Relaxed structures from a DFT study of these cases:
- tris(dimethylamino)silane adsorbed on a full inhibitor layer of butanethiol (bound by BuSH → C4H9* + S* + ½ H2; 2.7 per nm²) on bare W(110)
- the reaction SiH(NMe2)3 → Si(NMe2)3* + H* (SiH(NMe2)3 = tris(dimethylamino)silane) at a full inhibitor layer of butanethiol (bound by BuSH → C4H9* + S* + ½ H2; 2.7 per nm²) on bare W(110)
- the reaction SiH(NMe2)3 → SiH(NMe2)2* + NMe2* (SiH(NMe2)3 = tris(dimethylamino)silane) at a full inhibitor layer of butanethiol (bound by BuSH → C4H9* + S* + ½ H2; 2.7 per nm²) on bare W(110)
- the reaction [S]* + SiH(NMe2)3 → NMe2* + [S]SiH(NMe2)2* (SiH(NMe2)3 = tris(dimethylamino)silane) at a full inhibitor layer of butanethiol (bound by BuSH → C4H9* + S* + ½ H2; 2.7 per nm²) on bare W(110)
- tris(dimethylamino)silane adsorbed on a full inhibitor layer of butanethiol (bound by BuSH → C4H9* + S* + ½ H2; 2.7 per nm²), less one molecule per cell, on bare W(110)
- the reaction SiH(NMe2)3 → Si(NMe2)3* + H* (SiH(NMe2)3 = tris(dimethylamino)silane) at a full inhibitor layer of butanethiol (bound by BuSH → C4H9* + S* + ½ H2; 2.7 per nm²), less one molecule per cell, on bare W(110)

They can include metastable forms and reference structures, such as a clean host or a free molecule. Learned potentials proposed many of the starting structures, and made any amorphous part.

A slab (C22H55N3S4SiW84), relaxed in r2SCAN+rVV10 with the first 42 atoms held:
169
Lattice="12.9382 0 0 -5.9863 11.47 0 0 0 30" pbc="T T F"
W 3.862 0.273 6
W 11.586 0.819 6
W 6.373 1.365 6
W 1.159 1.912 6
W 8.883 2.458 6
W 3.669 3.004 6
W -1.545 3.55 6
W 6.179 4.096 6
W 0.965 4.643 6
W 8.69 5.189 6
W 3.476 5.735 6
W -1.738 6.281 6
W 5.986 6.827 6
W 0.772 7.374 6
W 8.497 7.92 6
W 3.283 8.466 6
W -1.931 9.012 6
W 5.793 9.558 6
W 0.579 10.104 6
W -4.635 10.651 6
W 3.09 11.197 6
W 0 0 8.235
W 7.724 0.546 8.235
W 2.51 1.092 8.235
W 10.235 1.639 8.235
W 5.021 2.185 8.235
W -0.193 2.731 8.235
W 7.531 3.277 8.235
W 2.317 3.823 8.235
W 10.042 4.37 8.235
W 4.828 4.916 8.235
W -0.386 5.462 8.235
W 7.338 6.008 8.235
W 2.124 6.554 8.235
W -3.09 7.101 8.235
W 4.635 7.647 8.235
W -0.579 8.193 8.235
W 7.145 8.739 8.235
W 1.931 9.285 8.235
W -3.283 9.832 8.235
W 4.441 10.378 8.235
W -0.772 10.924 8.235
W 3.88 0.256 10.443
W -1.541 3.555 10.408
W 0.971 4.632 10.449
W 11.594 0.82 10.473
W 6.37 1.37 10.465
W 1.167 1.913 10.466
W 8.882 2.456 10.47
W 3.688 3.029 10.496
W 6.18 4.113 10.515
W 8.692 5.19 10.474
W 3.478 5.717 10.516
W -1.747 6.283 10.479
W 5.97 6.815 10.476
W 0.774 7.389 10.489
W 8.483 7.926 10.478
W 3.278 8.474 10.452
W -1.934 9.009 10.479
W 5.796 9.568 10.469
W 0.591 10.108 10.455
W -4.638 10.656 10.485
W 3.091 11.183 10.477
W 7.793 0.505 12.604
W 2.567 1.115 12.557
W -0.253 2.803 12.595
W 10.023 4.332 12.615
W -0.438 5.444 12.638
W 2.111 6.565 12.573
W 4.676 7.69 12.627
W 7.174 8.749 12.609
W 4.453 10.353 12.636
W -0.77 10.921 12.614
W 0.037 0.027 12.728
W 10.259 1.643 12.663
W 5.09 2.137 12.711
W 7.498 3.23 12.659
W 2.298 3.784 12.742
W 7.333 6.053 12.738
W -3.118 7.136 12.684
W -0.585 8.25 12.659
W -3.32 9.835 12.737
W 1.897 9.204 12.811
W 4.702 4.856 12.879
C 9.483 0.378 14.349
S 1.077 1.825 14.332
S 8.467 4.6 14.408
S -1.446 6.79 14.404
C -4.964 9.935 14.436
N 3.172 4.517 14.547
S 5.69 6.46 14.548
H -2.681 10.251 14.492
H 8.388 0.25 14.604
C 5.01 0.812 14.617
H 10.561 2.335 14.562
H 1.814 6.229 14.563
H -0.779 11.146 14.593
H 7.27 10.778 14.707
H 3.956 10.879 14.699
H 7.477 9.044 14.874
H 3.995 0.813 15.033
C 1.927 8.828 14.967
H 2.026 9.937 15.033
C 10.004 1.54 15.185
H 3.893 2.664 15.182
C 2.532 5.654 15.199
H 2.91 8.434 15.241
C -3.645 10.187 15.155
H 6.992 1.13 15.422
H -3.661 11.211 15.538
H 9.153 2.118 15.558
C 3.52 3.576 15.618
H 3.233 6.363 15.641
H 5.291 9.022 15.572
C 5.954 1.241 15.748
H 11.825 0.664 15.888
H 5.841 2.309 15.948
H 0.644 7.372 15.919
H -0.018 8.971 15.868
H 1.849 5.293 15.98
H -3.536 8.214 15.986
C 0.919 8.425 16.025
H 2.64 3.347 16.233
C 10.974 1.212 16.305
H -0.98 3.14 16.296
H 4.289 4.001 16.266
C -3.248 9.229 16.27
H -2.158 9.216 16.354
C 5.352 9.179 16.651
Si 5.881 6.408 16.783
H 5.971 10.066 16.832
H -0.232 10.837 16.768
H 9.218 5.679 16.874
C 5.722 0.432 17.024
H 10.474 0.542 17.015
C 11.454 2.476 17.004
H 7.684 3.559 16.996
H 4.34 9.402 17.02
H 4.683 5.672 17.244
N 5.93 8.031 17.322
H 4.705 0.625 17.392
H 10.613 3.028 17.433
N 7.185 5.562 17.462
H 8.498 7.177 17.498
C 1.422 8.646 17.45
H -4.951 9.624 17.545
C 8.522 6.098 17.612
H 2.291 7.997 17.625
C -3.863 9.653 17.596
H 1.787 9.674 17.556
H 7.758 0.642 17.741
H 6.074 3.803 17.695
C 7.11 4.142 17.727
H -0.784 2.246 17.809
H -3.559 10.673 17.848
C 6.735 0.715 18.127
H -0.051 7.352 18.377
H -3.547 9.001 18.413
H -0.493 9.058 18.376
H 6.61 1.715 18.545
C 0.346 8.365 18.491
H 8.903 5.866 18.615
H 7.509 3.927 18.726
C 5.933 8.207 18.772
H 6.64 0 18.947
H 6.484 9.115 19.04
H 4.911 8.307 19.166
H 6.414 7.361 19.262
H 0.724 8.466 19.511

A slab (C22H55N3S4SiW84), relaxed in r2SCAN+rVV10 with the first 42 atoms held:
169
Lattice="12.9382 0 0 -5.9863 11.47 0 0 0 30" pbc="T T F"
W 3.862 0.273 6
W 11.586 0.819 6
W 6.373 1.365 6
W 1.159 1.912 6
W 8.883 2.458 6
W 3.669 3.004 6
W -1.545 3.55 6
W 6.179 4.096 6
W 0.965 4.643 6
W 8.69 5.189 6
W 3.476 5.735 6
W -1.738 6.281 6
W 5.986 6.827 6
W 0.772 7.374 6
W 8.497 7.92 6
W 3.283 8.466 6
W -1.931 9.012 6
W 5.793 9.558 6
W 0.579 10.104 6
W -4.635 10.651 6
W 3.09 11.197 6
W 0 0 8.235
W 7.724 0.546 8.235
W 2.51 1.092 8.235
W 10.235 1.639 8.235
W 5.021 2.185 8.235
W -0.193 2.731 8.235
W 7.531 3.277 8.235
W 2.317 3.823 8.235
W 10.042 4.37 8.235
W 4.828 4.916 8.235
W -0.386 5.462 8.235
W 7.338 6.008 8.235
W 2.124 6.554 8.235
W -3.09 7.101 8.235
W 4.635 7.647 8.235
W -0.579 8.193 8.235
W 7.145 8.739 8.235
W 1.931 9.285 8.235
W -3.283 9.832 8.235
W 4.441 10.378 8.235
W -0.772 10.924 8.235
W 3.878 0.256 10.442
W -1.541 3.556 10.408
W 0.972 4.632 10.446
W 11.592 0.82 10.474
W 6.371 1.368 10.464
W 1.168 1.914 10.466
W 8.884 2.456 10.47
W 3.689 3.028 10.497
W 6.182 4.113 10.514
W 8.694 5.19 10.475
W 3.479 5.716 10.511
W -1.746 6.284 10.478
W 5.971 6.813 10.477
W 0.773 7.392 10.488
W 8.482 7.926 10.475
W 3.282 8.468 10.45
W -1.934 9.01 10.479
W 5.794 9.567 10.469
W 0.589 10.104 10.456
W -4.639 10.658 10.485
W 3.09 11.179 10.483
W 7.792 0.509 12.609
W 2.567 1.117 12.559
W -0.248 2.804 12.594
W 10.025 4.34 12.62
W -0.429 5.445 12.637
W 2.113 6.559 12.567
W 4.673 7.69 12.629
W 7.172 8.751 12.606
W 4.447 10.357 12.641
W -0.77 10.922 12.612
W 0.038 0.029 12.727
W 10.263 1.648 12.661
W 5.089 2.14 12.711
W 7.499 3.228 12.659
W 2.299 3.792 12.744
W 7.336 6.056 12.74
W -3.122 7.143 12.679
W -0.584 8.248 12.665
W -3.321 9.834 12.737
W 1.896 9.211 12.832
W 4.718 4.844 12.877
C 9.486 0.387 14.339
S 1.076 1.824 14.335
S 8.462 4.588 14.41
S -1.464 6.766 14.398
C -4.978 9.939 14.427
N 3.186 4.537 14.537
H -2.694 10.237 14.502
H 8.391 0.266 14.592
C 4.977 0.808 14.606
H 10.581 2.332 14.566
S 5.695 6.454 14.552
H 2.561 6.628 14.557
H -0.813 11.141 14.59
H 7.264 10.788 14.704
H 3.946 10.881 14.691
H 7.449 9.05 14.855
H 3.957 0.809 15.01
C 1.947 9.059 15.057
C 10.018 1.538 15.183
H 3.757 2.644 15.237
C 2.545 5.689 15.166
C -3.66 10.166 15.158
H 2.92 8.627 15.321
H 2.02 10.118 15.345
H 6.949 1.059 15.452
H 1.524 5.447 15.473
H 9.173 2.12 15.564
C 3.452 3.6 15.636
H 5.311 9.002 15.617
H -3.667 11.182 15.564
C 5.91 1.238 15.746
H 0.689 7.426 15.74
H -0.059 8.985 15.835
H 11.829 0.632 15.87
H 5.843 2.317 15.901
H 3.105 6.032 16.045
H -3.694 8.188 15.978
C 0.897 8.469 15.988
H 2.549 3.461 16.245
C -3.295 9.168 16.25
C 10.986 1.184 16.297
H -0.957 3.107 16.315
H 4.243 3.988 16.28
H -2.209 9.047 16.279
C 5.399 9.145 16.696
Si 5.945 6.384 16.782
H -0.438 10.882 16.807
H 9.278 5.614 16.876
H 5.999 10.044 16.874
C 5.607 0.482 17.041
H 10.48 0.509 16.998
C 11.485 2.43 17.016
H 7.722 3.507 16.992
H 4.391 9.335 17.094
H 4.744 5.655 17.252
N 6.025 8.001 17.332
H 4.61 0.768 17.401
H 10.653 2.976 17.471
N 7.239 5.515 17.45
H 8.581 7.107 17.536
C 1.284 8.543 17.464
H 6.098 3.771 17.649
C 8.585 6.024 17.62
H 2.172 7.918 17.63
C -3.8 9.641 17.605
H -4.881 9.784 17.589
C 7.137 4.097 17.709
H 1.586 9.567 17.712
H 7.648 0.494 17.767
H -0.741 2.179 17.804
H -3.336 10.594 17.872
C 6.639 0.694 18.14
H -0.183 7.089 18.127
H -0.707 8.764 18.291
C 0.156 8.097 18.385
H -3.566 8.928 18.398
H 6.624 1.716 18.519
H 8.955 5.758 18.618
H 7.507 3.874 18.718
C 6.063 8.163 18.784
H 6.461 0.026 18.986
H 6.597 9.082 19.045
H 5.052 8.232 19.209
H 6.58 7.325 19.252
H 0.46 8.092 19.434

A slab (C16H36S4W84), relaxed in r2SCAN+rVV10 with the first 42 atoms held:
140
Lattice="12.9382 0 0 -5.9863 11.47 0 0 0 25" pbc="T T F"
W 3.862 0.273 6
W 11.586 0.819 6
W 6.373 1.365 6
W 1.159 1.912 6
W 8.883 2.458 6
W 3.669 3.004 6
W -1.545 3.55 6
W 6.179 4.096 6
W 0.965 4.643 6
W 8.69 5.189 6
W 3.476 5.735 6
W -1.738 6.281 6
W 5.986 6.827 6
W 0.772 7.374 6
W 8.497 7.92 6
W 3.283 8.466 6
W -1.931 9.012 6
W 5.793 9.558 6
W 0.579 10.104 6
W -4.635 10.651 6
W 3.09 11.197 6
W 0 0 8.235
W 7.724 0.546 8.235
W 2.51 1.092 8.235
W 10.235 1.639 8.235
W 5.021 2.185 8.235
W -0.193 2.731 8.235
W 7.531 3.277 8.235
W 2.317 3.823 8.235
W 10.042 4.37 8.235
W 4.828 4.916 8.235
W -0.386 5.462 8.235
W 7.338 6.008 8.235
W 2.124 6.554 8.235
W -3.09 7.101 8.235
W 4.635 7.647 8.235
W -0.579 8.193 8.235
W 7.145 8.739 8.235
W 1.931 9.285 8.235
W -3.283 9.832 8.235
W 4.441 10.378 8.235
W -0.772 10.924 8.235
W -1.529 3.53 10.4
W 8.704 5.191 10.447
W 0.576 10.125 10.435
W 3.88 0.271 10.477
W 11.59 0.808 10.476
W 6.373 1.364 10.465
W 1.17 1.909 10.467
W 8.881 2.45 10.476
W 3.682 3.004 10.506
W 6.181 4.112 10.511
W 0.981 4.639 10.466
W 3.477 5.758 10.49
W -1.741 6.279 10.489
W 5.957 6.825 10.47
W 0.771 7.372 10.476
W 8.473 7.909 10.483
W 3.261 8.473 10.45
W -1.949 8.999 10.488
W 5.788 9.548 10.485
W -4.634 10.653 10.497
W 3.088 11.203 10.467
W 7.731 0.523 12.646
W -0.223 2.748 12.609
W 2.333 3.857 12.62
W 10.078 4.307 12.568
W -0.431 5.453 12.645
W -0.567 8.232 12.626
W 1.905 9.255 12.596
W 4.447 10.417 12.645
W 6.957 11.434 12.647
W 2.551 1.072 12.687
W 10.258 1.628 12.699
W 5.062 2.28 12.71
W 7.568 3.277 12.651
W 7.336 6.046 12.655
W 2.114 6.556 12.719
W 4.583 7.697 12.698
W 7.154 8.774 12.674
W -3.316 9.767 12.658
W -0.793 10.954 12.652
W 4.838 4.871 12.794
W -3.119 7.095 12.765
C 9.448 0.364 14.392
S 1.362 2.411 14.383
S 8.651 4.859 14.361
S 5.819 6.592 14.432
S -1.351 6.876 14.436
C 2.706 7.952 14.433
C -2.351 10.948 14.395
H 10.596 2.288 14.585
H 1.706 5.93 14.594
H 2.197 8.948 14.639
H -3.12 10.12 14.624
H 8.352 0.257 14.671
H 3.038 0.403 14.653
H 4.475 2.302 14.711
C 4.846 3.376 14.742
H 3.906 10.841 14.704
H 3.73 8.113 14.824
H 3.928 3.842 15.126
C 10.07 1.476 15.224
C 1.998 6.868 15.223
H 6.761 2.766 15.51
H 1.016 7.227 15.539
H -0.821 9.872 15.487
H 5.351 0.148 15.564
C -1.377 10.81 15.59
H 11.935 0.525 15.667
H 9.284 2.067 15.702
C 5.934 3.424 15.807
H 6.359 4.428 15.881
H 3.724 5.877 16.04
C 11.142 1.047 16.215
H -0.831 2.984 16.283
H 1.756 4.364 16.449
C 2.771 6.279 16.396
H 10.706 0.319 16.909
H -2.848 10.017 16.942
C -2.105 10.823 16.935
H 3.323 0.291 17.036
C 11.708 2.238 16.975
H 4.914 2.034 17.102
C 1.964 5.207 17.114
H 3.017 7.098 17.082
C 5.426 3 17.183
H 4.667 3.716 17.519
H 1.004 5.603 17.455
H -0.42 1.936 17.641
H 10.935 2.721 17.577
H 7.287 2.16 17.906
H 2.497 4.822 17.984
H -0.607 9.701 18.024
C -1.14 10.652 18.099
H -0.394 11.451 18.114
C 6.549 2.909 18.207
H 7.071 3.864 18.301
H -1.663 10.667 19.057
H 6.176 2.63 19.195

A slab (C22H55N3S4SiW84), relaxed in r2SCAN+rVV10 with the first 42 atoms held:
169
Lattice="12.9382 0 0 -5.9863 11.47 0 0 0 30" pbc="T T F"
W 3.862 0.273 6
W 11.586 0.819 6
W 6.373 1.365 6
W 1.159 1.912 6
W 8.883 2.458 6
W 3.669 3.004 6
W -1.545 3.55 6
W 6.179 4.096 6
W 0.965 4.643 6
W 8.69 5.189 6
W 3.476 5.735 6
W -1.738 6.281 6
W 5.986 6.827 6
W 0.772 7.374 6
W 8.497 7.92 6
W 3.283 8.466 6
W -1.931 9.012 6
W 5.793 9.558 6
W 0.579 10.104 6
W -4.635 10.651 6
W 3.09 11.197 6
W 0 0 8.235
W 7.724 0.546 8.235
W 2.51 1.092 8.235
W 10.235 1.639 8.235
W 5.021 2.185 8.235
W -0.193 2.731 8.235
W 7.531 3.277 8.235
W 2.317 3.823 8.235
W 10.042 4.37 8.235
W 4.828 4.916 8.235
W -0.386 5.462 8.235
W 7.338 6.008 8.235
W 2.124 6.554 8.235
W -3.09 7.101 8.235
W 4.635 7.647 8.235
W -0.579 8.193 8.235
W 7.145 8.739 8.235
W 1.931 9.285 8.235
W -3.283 9.832 8.235
W 4.441 10.378 8.235
W -0.772 10.924 8.235
W -1.543 3.542 10.417
W 0.581 10.114 10.439
W 3.875 0.258 10.472
W 11.582 0.812 10.481
W 6.359 1.356 10.461
W 1.171 1.911 10.468
W 8.882 2.451 10.472
W 3.676 3.005 10.498
W 6.183 4.108 10.482
W 0.979 4.63 10.456
W 8.698 5.185 10.46
W 3.467 5.738 10.479
W -1.74 6.281 10.471
W 5.983 6.856 10.471
W 0.775 7.36 10.479
W 8.479 7.933 10.513
W 3.27 8.463 10.451
W -1.932 9.017 10.487
W 5.79 9.549 10.491
W -4.646 10.631 10.51
W 3.086 11.197 10.466
W 7.72 0.505 12.64
W 2.496 1.055 12.607
W -0.254 2.774 12.611
W 7.513 3.243 12.627
W 10.034 4.33 12.629
W 4.834 4.89 12.589
W -0.416 5.42 12.623
W -3.067 7.101 12.63
W -0.563 8.211 12.616
W 1.93 9.235 12.601
W 4.434 10.415 12.64
W 6.918 11.464 12.623
W 10.22 1.626 12.693
W 5.029 2.205 12.721
W 2.316 3.828 12.709
W 7.357 6.028 12.715
W 2.118 6.545 12.713
W 4.639 7.669 12.668
W -0.789 10.93 12.689
W -3.299 9.855 12.827
W 7.194 8.76 12.852
C 9.378 0.393 14.4
S 1.3 2.24 14.36
C 4.27 3.713 14.441
S 8.439 4.587 14.414
S -1.401 6.768 14.39
H 1.538 5.924 14.54
S 6.179 7.164 14.542
C 2.628 7.895 14.485
H 10.519 2.31 14.601
N -4.571 9.441 14.588
H 8.276 0.258 14.652
H 4.694 4.699 14.745
H 2.177 8.921 14.666
H 3.851 10.885 14.724
H 5.109 1.658 14.804
H 3.215 3.784 14.788
C -1.485 10.503 14.799
H -5.612 11.311 14.812
H 3.637 7.988 14.903
H -2.315 9.785 14.927
C 9.933 1.538 15.231
C 1.831 6.841 15.21
H -3.893 7.499 15.156
H 0.17 9.172 15.243
H -1.88 11.432 15.225
C 4.964 2.661 15.31
C -5.05 10.567 15.39
H 5.982 3.002 15.515
H 0.836 7.218 15.458
H 9.107 2.15 15.605
C -4.16 8.458 15.594
C -0.362 9.997 15.723
H 0.387 10.796 15.821
H 11.694 0.543 15.908
H -4.222 11.109 15.866
H 5.179 9.199 15.961
H 3.42 5.738 16.143
H -3.309 8.831 16.175
H 7.204 10.209 16.168
C 10.902 1.161 16.338
H -0.956 3.035 16.28
H 7.957 8.307 16.299
H 3.322 1.79 16.41
H 1.324 4.36 16.383
C 2.473 6.201 16.429
C 4.223 2.377 16.619
H 5.447 5.232 16.575
Si 6.159 6.524 16.711
C 11.498 2.388 17.016
H 3.875 3.334 17.025
H -1.363 8.593 16.996
C 4.888 9.062 17.004
H 10.369 0.538 17.066
H 7.406 4.064 17.134
C 1.552 5.175 17.076
H 2.722 6.994 17.142
H 3.794 9.156 17.072
C -0.809 9.532 17.107
H 5.541 0.766 17.224
H 9.044 4.698 17.283
H 0.603 5.635 17.365
H 10.723 2.973 17.517
N 5.342 7.788 17.515
H -1.507 10.258 17.542
C 5.111 1.679 17.638
H 1.072 8.587 17.612
H 5.323 9.884 17.588
C 8.035 4.744 17.709
N 7.503 6.092 17.666
H -0.692 2.11 17.761
H 5.938 2.328 17.937
H 2.004 4.739 17.97
C 0.375 9.314 18.041
H -3.622 7.114 18.051
H 0.928 10.245 18.197
C 8.297 7.021 18.446
H 4.555 1.409 18.538
H 7.837 8.008 18.455
H 8.078 4.392 18.747
C 4.992 7.601 18.914
H 0.065 8.939 19.019
H 3.905 7.661 19.056
H 5.331 6.628 19.271
H 8.37 6.666 19.482
H 5.454 8.374 19.542

A slab (C18H42NS3W84), relaxed in r2SCAN+rVV10 with the first 42 atoms held:
148
Lattice="12.9382 0 0 -5.9863 11.47 0 0 0 30" pbc="T T F"
W 3.862 0.273 6
W 11.586 0.819 6
W 6.373 1.365 6
W 1.159 1.912 6
W 8.883 2.458 6
W 3.669 3.004 6
W -1.545 3.55 6
W 6.179 4.096 6
W 0.965 4.643 6
W 8.69 5.189 6
W 3.476 5.735 6
W -1.738 6.281 6
W 5.986 6.827 6
W 0.772 7.374 6
W 8.497 7.92 6
W 3.283 8.466 6
W -1.931 9.012 6
W 5.793 9.558 6
W 0.579 10.104 6
W -4.635 10.651 6
W 3.09 11.197 6
W 0 0 8.235
W 7.724 0.546 8.235
W 2.51 1.092 8.235
W 10.235 1.639 8.235
W 5.021 2.185 8.235
W -0.193 2.731 8.235
W 7.531 3.277 8.235
W 2.317 3.823 8.235
W 10.042 4.37 8.235
W 4.828 4.916 8.235
W -0.386 5.462 8.235
W 7.338 6.008 8.235
W 2.124 6.554 8.235
W -3.09 7.101 8.235
W 4.635 7.647 8.235
W -0.579 8.193 8.235
W 7.145 8.739 8.235
W 1.931 9.285 8.235
W -3.283 9.832 8.235
W 4.441 10.378 8.235
W -0.772 10.924 8.235
W -1.538 3.534 10.418
W 0.59 10.112 10.432
W 3.878 0.25 10.474
W 11.581 0.818 10.475
W 6.37 1.35 10.459
W 1.169 1.902 10.464
W 8.874 2.455 10.479
W 3.678 3.002 10.475
W 6.174 4.093 10.497
W 0.971 4.637 10.458
W 8.685 5.201 10.466
W 3.479 5.75 10.472
W -1.744 6.286 10.494
W 5.971 6.841 10.453
W 0.776 7.371 10.481
W 8.497 7.935 10.503
W 3.284 8.462 10.468
W -1.94 9.009 10.511
W 5.791 9.551 10.469
W -4.631 10.636 10.499
W 3.091 11.198 10.467
W 7.73 0.514 12.635
W 2.503 1.105 12.611
W -0.247 2.763 12.637
W 7.547 3.288 12.641
W 2.323 3.871 12.598
W 10.076 4.29 12.59
W -0.416 5.44 12.643
W 7.286 6.063 12.633
W -0.55 8.234 12.645
W 1.921 9.241 12.612
W 4.44 10.426 12.629
W 6.927 11.463 12.597
W 10.23 1.629 12.717
W 5.021 2.234 12.7
W 4.847 4.872 12.689
W 2.134 6.545 12.704
W -3.09 7.058 12.717
W 4.645 7.679 12.661
W 7.15 8.721 12.73
W -0.796 10.937 12.695
W -3.316 9.858 12.836
S 8.59 4.98 14.342
C 9.399 0.403 14.431
S 1.437 2.414 14.357
S -1.307 6.837 14.422
C 2.867 7.883 14.381
N -4.783 9.368 14.531
H 10.516 2.347 14.579
H 1.802 5.917 14.62
H 2.433 8.904 14.632
H 8.3 0.261 14.675
C 4.956 3.306 14.672
H 4.934 4.449 14.734
H 3.943 7.977 14.713
C -1.746 10.811 14.727
H -5.78 11.301 14.692
H 3.888 10.912 14.767
H -2.733 10.305 14.893
H 4.008 0.379 15.008
H 3.983 3.042 15.104
H -3.903 7.528 15.145
C 9.938 1.575 15.231
H 7.045 3.058 15.242
C 2.159 6.84 15.229
C -5.348 10.478 15.295
H 9.107 2.187 15.589
H 1.214 7.246 15.601
C 8.527 8.387 15.569
H 0.22 10.611 15.605
C 6.045 2.87 15.657
H -0.73 9.148 15.684
H 5.984 1.78 15.77
C -0.794 10.235 15.791
H 11.744 0.686 15.943
H 3.943 5.888 15.94
H 6.771 10.119 15.929
H -4.592 10.973 15.922
H 7.633 8.028 16.095
H -0.983 3.168 16.245
H -3.738 8.853 16.301
C 10.919 1.27 16.351
H 2.053 4.301 16.413
C 2.996 6.249 16.354
H 6.049 4.619 16.906
C 11.45 2.547 16.99
C 5.956 3.533 17.028
H 3.245 7.064 17.044
H 10.414 0.642 17.094
C 2.27 5.133 17.088
C -1.19 10.596 17.221
H 4.738 0.217 17.315
H 10.639 3.137 17.423
H 4.96 3.351 17.448
H -2.197 10.217 17.43
H 1.319 5.485 17.496
H 8.027 3.241 17.588
H -0.77 2.326 17.782
H 2.87 4.748 17.915
C 7.03 3.022 17.979
H 6.953 1.939 18.107
H 0.802 10.431 18.057
H -0.148 8.949 18.171
C -0.203 10.039 18.238
H 6.953 3.483 18.966
H -0.482 10.298 19.261

A molecule (C4H13N2SSi, net moment 1 μB), relaxed in r2SCAN+rVV10:
21
C4H13N2SSi
S -2.221 -1.321 -1.078
Si -1.126 -0.15 0.188
H -1.822 0.786 1.107
C 0.599 -2.276 0.803
N 0.038 -0.981 1.126
C 0.649 -0.361 2.284
H 1.674 -2.203 0.594
H 0.095 -2.694 -0.067
H 0.473 -2.972 1.642
H 1.718 -0.173 2.123
H 0.556 -1.007 3.166
H 0.167 0.591 2.508
C 0.704 0.525 -1.83
N -0.381 0.948 -0.975
C -0.923 2.247 -1.292
H 1.559 1.204 -1.715
H 0.408 0.535 -2.884
H 1.019 -0.483 -1.567
H -1.295 2.28 -2.322
H -1.742 2.489 -0.616
H -0.147 3.016 -1.195

A slab (C18H46N3S3SiW84), relaxed in r2SCAN+rVV10 with the first 42 atoms held:
155
Lattice="12.9382 0 0 -5.9863 11.47 0 0 0 27.5" pbc="T T F"
W 3.862 0.273 6
W 11.586 0.819 6
W 6.373 1.365 6
W 1.159 1.912 6
W 8.883 2.458 6
W 3.669 3.004 6
W -1.545 3.55 6
W 6.179 4.096 6
W 0.965 4.643 6
W 8.69 5.189 6
W 3.476 5.735 6
W -1.738 6.281 6
W 5.986 6.827 6
W 0.772 7.374 6
W 8.497 7.92 6
W 3.283 8.466 6
W -1.931 9.012 6
W 5.793 9.558 6
W 0.579 10.104 6
W -4.635 10.651 6
W 3.09 11.197 6
W 0 0 8.235
W 7.724 0.546 8.235
W 2.51 1.092 8.235
W 10.235 1.639 8.235
W 5.021 2.185 8.235
W -0.193 2.731 8.235
W 7.531 3.277 8.235
W 2.317 3.823 8.235
W 10.042 4.37 8.235
W 4.828 4.916 8.235
W -0.386 5.462 8.235
W 7.338 6.008 8.235
W 2.124 6.554 8.235
W -3.09 7.101 8.235
W 4.635 7.647 8.235
W -0.579 8.193 8.235
W 7.145 8.739 8.235
W 1.931 9.285 8.235
W -3.283 9.832 8.235
W 4.441 10.378 8.235
W -0.772 10.924 8.235
W 3.88 0.249 10.45
W -1.541 3.542 10.414
W 5.968 6.84 10.43
W 11.59 0.823 10.477
W 6.381 1.378 10.469
W 1.168 1.899 10.472
W 8.873 2.458 10.488
W 3.671 2.994 10.479
W 6.181 4.105 10.489
W 0.973 4.634 10.474
W 8.681 5.204 10.478
W 3.47 5.732 10.484
W -1.749 6.281 10.505
W 0.772 7.366 10.49
W 8.489 7.921 10.487
W 3.274 8.466 10.472
W -1.95 8.989 10.494
W 5.799 9.569 10.472
W 0.58 10.116 10.455
W -4.628 10.656 10.499
W 3.095 11.205 10.482
W 2.607 1.078 12.624
W 5.065 2.19 12.634
W -0.235 2.767 12.61
W 10.071 4.288 12.591
W 4.803 4.891 12.62
W 7.249 6.057 12.644
W 4.622 7.675 12.648
W 7.112 8.717 12.622
W 1.919 9.229 12.637
W 4.462 10.435 12.634
W -0.749 10.92 12.583
W 0.053 0.018 12.709
W 7.767 0.531 12.666
W 10.245 1.635 12.716
W 7.523 3.305 12.691
W 2.342 3.813 12.663
W -0.427 5.453 12.664
W 2.129 6.528 12.726
W -0.568 8.249 12.657
W -3.304 9.816 12.744
W -3.137 7.051 12.754
S 8.634 5.078 14.348
C 9.455 0.37 14.422
S 1.317 2.141 14.359
S -1.334 6.887 14.443
C 2.908 7.845 14.38
C -5.064 9.963 14.376
H 10.533 2.334 14.606
H 1.73 5.934 14.608
H 2.499 8.872 14.637
H 8.369 0.231 14.71
H 3.993 7.925 14.697
H 7.207 9.108 14.701
H 3.949 10.862 14.725
H 7.247 10.853 14.694
H -2.838 9.737 14.771
C 10.041 1.506 15.249
H 4.79 1.635 15.161
C 2.207 6.801 15.228
H 6.962 2.904 15.336
C -3.837 9.94 15.292
H 0.925 9.906 15.593
H 11.933 0.64 15.734
H 9.226 2.066 15.715
H 3.936 5.638 15.706
H 1.318 7.238 15.692
H -3.687 10.933 15.724
H 8.81 7.904 15.903
H 4.033 2.928 16.103
C 4.588 1.988 16.199
C 3.086 6.082 16.24
H -0.535 10.653 16.217
C 11.117 1.147 16.26
H -0.899 3.107 16.256
H 6.123 4.14 16.272
H 1.927 4.254 16.324
C 6.653 3.183 16.365
C -3.972 8.878 16.382
C 0.405 10.183 16.519
H 3.944 1.241 16.67
H -1.894 8.468 16.78
N 5.807 2.172 16.948
H 3.497 6.829 16.929
H 8.054 9.106 16.945
H 10.705 0.431 16.977
C 11.644 2.383 16.975
H 7.552 3.339 16.964
C 2.316 5.016 17.005
H 3.06 10.17 16.964
H 0.16 9.255 17.058
C -2.775 8.825 17.313
N 1.199 11.083 17.328
H 10.849 2.874 17.542
H 1.467 5.452 17.537
H -0.49 2.13 17.668
H 2.953 4.516 17.738
H -2.546 9.814 17.721
C 2.418 10.474 17.804
Si 6.457 1.004 18.027
H -2.957 8.146 18.148
H 2.221 9.569 18.402
H 2.979 11.174 18.425
H 7.586 1.686 18.724
H 4.139 2.343 18.935
N 5.135 0.501 19.006
H -0.055 10.062 19.355
H 3.15 0.988 19.508
C 4.154 1.432 19.532
C -0.755 10.766 19.807
H -1.73 10.27 19.878
H 4.367 1.708 20.575
H -0.418 10.975 20.834
